Relaxed structures: Rh(001) on CaTiO3(100) (orthorhombic perovskite structure)

The metal film is strained to fit the substrate, and the learned potential PET-MAD placed it. DFT then relaxed the substrate's upper half and the film's two nearest planes, with the rest of the film rigid.

The strained film alone (24 Rh atoms), relaxed in r2SCAN+rVV10:
24
Lattice="0 5.3505 0 -7.6078 0 0 0 0 28.8205" pbc="T T F"
Rh -1.883 2.533 17.234
Rh -1.885 5.208 17.236
Rh -7.108 1.185 17.495
Rh -4.267 1.185 17.495
Rh -7.106 3.862 17.493
Rh -4.27 3.862 17.493
Rh -5.688 2.524 19.338
Rh -5.688 5.199 19.341
Rh -3.151 2.52 19.443
Rh -0.617 2.52 19.443
Rh -3.151 5.194 19.442
Rh -0.618 5.194 19.442
Rh -6.956 1.183 21.341
Rh -4.42 1.183 21.341
Rh -1.884 1.183 21.341
Rh -6.956 3.858 21.341
Rh -4.42 3.858 21.341
Rh -1.884 3.858 21.341
Rh -5.688 2.52 23.235
Rh -3.152 2.52 23.235
Rh -0.616 2.52 23.235
Rh -5.688 5.195 23.235
Rh -3.152 5.195 23.235
Rh -0.616 5.195 23.235

The substrate's slab alone (8 Ca, 24 O and 8 Ti atoms), relaxed in r2SCAN+rVV10:
40
Lattice="0 5.3505 0 -7.6078 0 0 0 0 28.8205" pbc="T T F"
O -7.503 1.726 5.5
O -3.908 1.726 5.5
O -5.705 4.987 6.15
Ca -1.901 2.681 6.242
O -1.902 0.121 6.401
Ti -7.523 0.257 6.456
Ti -3.887 0.257 6.456
Ca -5.705 2.774 6.593
O -3.572 3.74 7.515
O -0.231 3.74 7.515
O -7.314 1.06 8.074
O -4.096 1.06 8.074
Ca -1.902 5.338 8.905
Ti -3.799 2.808 9.105
Ti -0.005 2.808 9.105
O -5.706 3.09 9.055
O -1.902 2.283 9.19
Ca -5.706 0.095 9.478
O -3.496 4.233 10.292
O -0.308 4.233 10.292
O -7.3 1.567 10.773
O -4.112 1.567 10.773
Ca -1.902 2.765 11.549
O -5.706 4.949 11.839
Ti -7.601 0.129 11.94
Ti -3.81 0.129 11.941
O -1.902 0.414 11.991
Ca -5.706 2.659 12.143
O -3.5 3.726 12.961
O -0.305 3.726 12.961
O -7.364 1.044 13.541
O -4.048 1.044 13.541
Ca -1.902 0.078 14.456
O -5.706 2.844 14.6
Ti -3.715 2.913 14.572
Ti -0.09 2.913 14.572
Ca -5.706 5.28 14.804
O -1.902 2.288 14.881
O -3.685 4.371 15.546
O -0.12 4.371 15.546

The strained film alone (24 Rh atoms), relaxed in r2SCAN+rVV10:
24
Lattice="0 5.3505 0 -7.6078 0 0 0 0 28.8205" pbc="T T F"
Rh -7.014 0.266 17.291
Rh -4.478 0.266 17.291
Rh -1.942 0.266 17.291
Rh -7.014 2.941 17.291
Rh -4.478 2.941 17.291
Rh -1.942 2.941 17.291
Rh -5.75 1.603 19.192
Rh -3.214 1.603 19.192
Rh -0.678 1.603 19.192
Rh -5.75 4.278 19.192
Rh -3.214 4.278 19.192
Rh -0.678 4.278 19.192
Rh -7.02 0.266 21.136
Rh -4.484 0.266 21.136
Rh -1.948 0.266 21.136
Rh -7.02 2.941 21.136
Rh -4.484 2.941 21.136
Rh -1.948 2.941 21.136
Rh -5.752 1.604 23.03
Rh -3.216 1.604 23.03
Rh -0.68 1.604 23.03
Rh -5.752 4.279 23.03
Rh -3.216 4.279 23.03
Rh -0.68 4.279 23.03
